Relaxed structures: F-43m SiGe(110) on R-3m KLaTe2(10-14)

6 cells of SiGe(110) on 3 of KLaTe2(10-14), with [1-1-1] along [20-2-1]; the film is strained by +3.9% and +1.6% in the plane and −1.4% along its normal. The learned potential PET-MAD placed the film on the substrate, for up to three pairs of terminations. DFT then relaxed up to 6 Å on each side of the interface, with the rest of the substrate held and the rest of the film rigid, and the same atoms of each slab alone.

The interface (Ge72H12K18La18Si72Te36), relaxed in r2SCAN+rVV10:
228
Lattice="0 9.7339 0 -14.0752 0 0 0 0 56" pbc="T T F"
Te -14.07 1.091 6.772
Te -9.379 1.091 6.772
Te -4.687 1.091 6.772
K -11.725 8.154 6.92
K -7.033 8.154 6.92
K -2.341 8.154 6.92
Te -9.384 5.429 7.079
Te -4.692 5.429 7.079
Te 0 5.429 7.079
La -11.726 3.167 7.153
La -7.035 3.167 7.153
La -2.343 3.167 7.153
K -9.383 0.673 10.295
K -4.692 0.673 10.295
K 0 0.673 10.295
Te -11.73 3.317 10.274
Te -7.038 3.317 10.274
Te -2.347 3.317 10.274
La -9.383 5.57 10.302
La -4.691 5.57 10.302
La 0.001 5.57 10.302
Te -11.734 7.782 10.44
Te -7.042 7.782 10.44
Te -2.35 7.782 10.44
Te -9.383 5.584 13.55
Te -4.692 5.584 13.55
Te 0 5.584 13.55
K -11.729 2.95 13.685
K -7.038 2.95 13.685
K -2.346 2.95 13.685
La -11.729 7.816 13.685
La -7.038 7.816 13.685
La -2.346 7.816 13.685
Te -9.383 0.315 13.819
Te -4.692 0.315 13.819
Te 0 0.315 13.819
Te -11.729 7.846 16.926
Te -7.038 7.846 16.926
Te -2.346 7.846 16.926
La -9.383 0.344 17.06
La -4.692 0.344 17.06
La 0 0.344 17.06
K -9.383 5.211 17.06
K -4.692 5.211 17.06
K 0 5.211 17.06
Te -11.729 2.576 17.195
Te -7.038 2.576 17.195
Te -2.346 2.576 17.195
Te -14.071 0.389 20.234
Te -9.329 0.398 20.288
Te -4.667 0.384 20.337
La -11.723 2.639 20.38
La -2.344 2.678 20.407
La -6.964 2.635 20.479
K -11.701 7.494 20.478
K -7.02 7.507 20.479
K -2.303 7.513 20.49
Te -9.353 4.858 20.612
Te -14.036 4.88 20.721
Te -4.648 4.952 20.804
Te -11.685 2.351 23.487
Te -2.34 2.442 23.517
K -13.974 9.59 23.548
Te -6.882 2.65 23.709
K -9.324 9.699 23.747
La -9.404 4.579 23.82
La -13.996 4.489 24.01
La -4.54 4.779 24.124
Te -7.288 6.947 24.163
Te -11.665 6.964 24.314
K -4.745 9.639 24.286
Te -1.996 6.981 24.547
Ge -7.603 0.2 26.595
Ge -0.628 0.276 26.638
Ge -10.118 3.434 26.632
Si -12.514 4.027 26.658
Ge -3.031 3.478 26.768
Ge -12.602 6.466 26.789
Ge -5.223 6.59 26.767
Si -7.481 7.491 26.783
Si -0.753 7.56 26.784
Si -9.721 1.166 27.219
Si -2.72 1.162 27.295
Si -5.055 4.401 27.628
Ge -8.929 6.591 28.524
Ge -11.316 0.104 28.601
Si -9.01 4.18 28.638
Si -11.237 7.427 28.569
Ge -4.293 0.084 28.665
Si -6.596 0.889 28.662
Si -13.597 0.976 28.666
Ge -6.783 3.268 28.689
Ge -13.586 3.388 28.687
Si -1.789 4.227 28.708
Ge -1.845 6.63 28.704
Si -4.123 7.411 28.722
Si -5.356 4.196 30.54
Si -7.739 7.413 30.528
Ge -7.743 0.101 30.597
Ge -0.674 0.136 30.588
Si -10.047 0.943 30.56
Si -2.983 0.966 30.574
Ge -10.104 3.376 30.603
Ge -3.026 3.393 30.585
Si -12.401 4.191 30.604
Ge -12.394 6.619 30.558
Ge -5.402 6.631 30.593
Si -0.626 7.449 30.603
Ge -11.246 0.132 32.513
Ge -4.209 0.132 32.513
Si -13.565 0.946 32.513
Si -6.527 0.946 32.513
Ge -13.592 3.377 32.513
Ge -6.555 3.377 32.513
Si -8.873 4.19 32.513
Si -1.835 4.19 32.513
Ge -8.9 6.621 32.513
Ge -1.863 6.621 32.513
Si -11.219 7.435 32.513
Si -4.181 7.435 32.513
Ge -7.728 0.132 34.442
Ge -0.69 0.132 34.442
Si -10.046 0.946 34.442
Si -3.008 0.946 34.442
Ge -10.073 3.377 34.442
Ge -3.036 3.377 34.442
Si -12.392 4.19 34.442
Si -5.354 4.19 34.442
Ge -12.419 6.621 34.442
Ge -5.382 6.621 34.442
Si -7.7 7.435 34.442
Si -0.662 7.435 34.442
Ge -11.246 0.132 36.371
Ge -4.209 0.132 36.371
Si -13.565 0.946 36.371
Si -6.527 0.946 36.371
Ge -13.592 3.377 36.371
Ge -6.555 3.377 36.371
Si -8.873 4.19 36.371
Si -1.835 4.19 36.371
Ge -8.9 6.621 36.371
Ge -1.863 6.621 36.371
Si -11.219 7.435 36.371
Si -4.181 7.435 36.371
Ge -7.728 0.132 38.3
Ge -0.69 0.132 38.3
Si -10.046 0.946 38.3
Si -3.008 0.946 38.3
Ge -10.073 3.377 38.3
Ge -3.036 3.377 38.3
Si -12.392 4.19 38.3
Si -5.354 4.19 38.3
Ge -12.419 6.621 38.3
Ge -5.382 6.621 38.3
Si -7.7 7.435 38.3
Si -0.662 7.435 38.3
Ge -11.246 0.132 40.229
Ge -4.209 0.132 40.229
Si -13.565 0.946 40.229
Si -6.527 0.946 40.229
Ge -13.592 3.377 40.229
Ge -6.555 3.377 40.229
Si -8.873 4.19 40.229
Si -1.835 4.19 40.229
Ge -8.9 6.621 40.229
Ge -1.863 6.621 40.229
Si -11.219 7.435 40.229
Si -4.181 7.435 40.229
Ge -7.728 0.132 42.158
Ge -0.69 0.132 42.158
Si -10.046 0.946 42.158
Si -3.008 0.946 42.158
Ge -10.073 3.377 42.158
Ge -3.036 3.377 42.158
Si -12.392 4.19 42.158
Si -5.354 4.19 42.158
Ge -12.419 6.621 42.158
Ge -5.382 6.621 42.158
Si -7.7 7.435 42.158
Si -0.662 7.435 42.158
Ge -11.24 0.13 44.086
Ge -4.202 0.13 44.086
Si -13.562 0.944 44.088
Si -6.524 0.944 44.088
Ge -13.585 3.375 44.086
Ge -6.548 3.375 44.086
Si -8.87 4.188 44.088
Si -1.832 4.188 44.088
Ge -8.894 6.62 44.086
Ge -1.856 6.62 44.086
Si -11.216 7.433 44.088
Si -4.178 7.433 44.088
Ge -7.725 0.125 46.013
Ge -0.687 0.125 46.013
Si -10.031 0.947 46.014
Si -2.994 0.947 46.014
Ge -10.07 3.37 46.013
Ge -3.033 3.37 46.013
Si -12.377 4.191 46.014
Si -5.34 4.191 46.014
Ge -12.416 6.614 46.013
Ge -5.379 6.614 46.013
Si -7.686 7.436 46.014
Si -0.648 7.436 46.014
Ge -11.267 0.112 47.88
Ge -4.229 0.112 47.88
Si -13.53 0.955 47.894
Si -6.492 0.955 47.894
Ge -13.613 3.357 47.88
Ge -6.575 3.357 47.88
Si -8.838 4.199 47.894
Si -1.8 4.199 47.894
Ge -8.921 6.601 47.88
Ge -1.883 6.601 47.88
Si -11.184 7.444 47.894
Si -4.146 7.444 47.894
H -7.145 0.472 49.149
H -0.107 0.472 49.149
H -9.49 3.717 49.149
H -2.453 3.717 49.149
H -11.836 6.962 49.149
H -4.799 6.962 49.149
H -10.603 0.61 49.176
H -3.565 0.61 49.176
H -12.949 3.855 49.176
H -5.911 3.855 49.176
H -8.257 7.099 49.176
H -1.219 7.099 49.176

The strained slab of F-43m SiGe(110) alone (Ge72H12Si72), relaxed in r2SCAN+rVV10:
156
Lattice="0 9.7339 0 -14.0752 0 0 0 0 35.84" pbc="T T F"
Ge -7.603 0.274 6.637
Ge -0.566 0.275 6.637
Ge -9.949 3.518 6.636
Ge -2.912 3.519 6.636
Ge -12.295 6.763 6.636
Ge -5.257 6.763 6.636
Si -9.708 1.238 7.362
Si -2.671 1.239 7.362
Si -12.054 4.483 7.362
Si -5.016 4.483 7.363
Si -7.362 7.728 7.363
Si -0.325 7.728 7.362
Ge -11.268 0.132 8.725
Ge -4.229 0.133 8.726
Si -13.545 0.969 8.699
Si -6.507 0.969 8.699
Ge -13.613 3.377 8.725
Ge -6.576 3.377 8.726
Si -8.854 4.214 8.698
Si -1.816 4.214 8.699
Ge -8.921 6.622 8.726
Ge -1.884 6.622 8.726
Si -11.199 7.458 8.698
Si -4.162 7.458 8.699
Si -9.985 1.003 10.644
Si -2.947 1.004 10.645
Si -12.33 4.247 10.644
Si -5.293 4.247 10.644
Si -7.638 7.492 10.644
Si -0.6 7.492 10.644
Ge -7.667 0.189 10.654
Ge -0.629 0.188 10.655
Ge -10.013 3.433 10.654
Ge -2.975 3.434 10.654
Ge -12.358 6.677 10.654
Ge -5.321 6.678 10.654
Ge -11.193 0.186 12.59
Ge -4.156 0.186 12.59
Si -13.512 1 12.59
Si -6.474 1 12.59
Ge -13.539 3.431 12.59
Ge -6.502 3.431 12.59
Si -8.82 4.244 12.59
Si -1.782 4.244 12.59
Ge -8.847 6.675 12.59
Ge -1.81 6.675 12.59
Si -11.166 7.489 12.59
Si -4.128 7.489 12.59
Ge -7.674 0.186 14.519
Ge -0.637 0.186 14.519
Si -9.993 1 14.519
Si -2.955 1 14.519
Ge -10.02 3.431 14.519
Ge -2.983 3.431 14.519
Si -12.339 4.244 14.519
Si -5.301 4.244 14.519
Ge -12.366 6.675 14.519
Ge -5.329 6.675 14.519
Si -7.647 7.489 14.519
Si -0.609 7.489 14.519
Ge -11.193 0.186 16.448
Ge -4.156 0.186 16.448
Si -13.512 1 16.447
Si -6.474 1 16.447
Ge -13.539 3.431 16.448
Ge -6.502 3.431 16.448
Si -8.82 4.244 16.447
Si -1.782 4.244 16.447
Ge -8.847 6.675 16.448
Ge -1.81 6.675 16.448
Si -11.166 7.489 16.447
Si -4.128 7.489 16.447
Ge -7.674 0.186 18.377
Ge -0.637 0.186 18.377
Si -9.993 1 18.376
Si -2.955 1 18.376
Ge -10.02 3.431 18.377
Ge -2.983 3.431 18.377
Si -12.339 4.244 18.376
Si -5.301 4.244 18.376
Ge -12.366 6.675 18.377
Ge -5.329 6.675 18.377
Si -7.647 7.489 18.376
Si -0.609 7.489 18.376
Ge -11.193 0.186 20.306
Ge -4.156 0.186 20.306
Si -13.512 1 20.305
Si -6.474 1 20.305
Ge -13.539 3.431 20.306
Ge -6.502 3.431 20.306
Si -8.82 4.244 20.305
Si -1.782 4.244 20.305
Ge -8.847 6.675 20.306
Ge -1.81 6.675 20.306
Si -11.166 7.489 20.305
Si -4.128 7.489 20.305
Ge -7.674 0.186 22.235
Ge -0.637 0.186 22.235
Si -9.993 1 22.234
Si -2.955 1 22.234
Ge -10.02 3.431 22.235
Ge -2.983 3.431 22.235
Si -12.339 4.244 22.234
Si -5.301 4.244 22.234
Ge -12.366 6.675 22.235
Ge -5.329 6.675 22.235
Si -7.647 7.489 22.234
Si -0.609 7.489 22.234
Ge -11.187 0.184 24.163
Ge -4.149 0.184 24.163
Si -13.509 0.998 24.164
Si -6.471 0.998 24.164
Ge -13.532 3.429 24.163
Ge -6.495 3.429 24.163
Si -8.817 4.242 24.164
Si -1.779 4.242 24.164
Ge -8.841 6.673 24.163
Ge -1.803 6.673 24.163
Si -11.163 7.487 24.164
Si -4.125 7.487 24.164
Ge -7.671 0.179 26.09
Ge -0.634 0.179 26.09
Si -9.978 1.001 26.09
Si -2.941 1.001 26.09
Ge -10.017 3.424 26.09
Ge -2.98 3.424 26.09
Si -12.324 4.245 26.09
Si -5.287 4.245 26.09
Ge -12.363 6.668 26.09
Ge -5.326 6.668 26.09
Si -7.632 7.49 26.09
Si -0.595 7.49 26.09
Ge -11.214 0.166 27.956
Ge -4.176 0.166 27.956
Si -13.477 1.009 27.97
Si -6.439 1.009 27.97
Ge -13.559 3.41 27.956
Ge -6.522 3.41 27.956
Si -8.785 4.253 27.97
Si -1.747 4.253 27.97
Ge -8.868 6.655 27.956
Ge -1.83 6.655 27.956
Si -11.131 7.498 27.97
Si -4.093 7.498 27.97
H -7.092 0.526 29.225
H -0.054 0.526 29.225
H -9.437 3.771 29.225
H -2.4 3.771 29.225
H -11.783 7.015 29.225
H -4.746 7.015 29.225
H -10.55 0.664 29.252
H -3.512 0.664 29.252
H -12.896 3.909 29.252
H -5.858 3.909 29.252
H -8.204 7.153 29.252
H -1.166 7.153 29.252
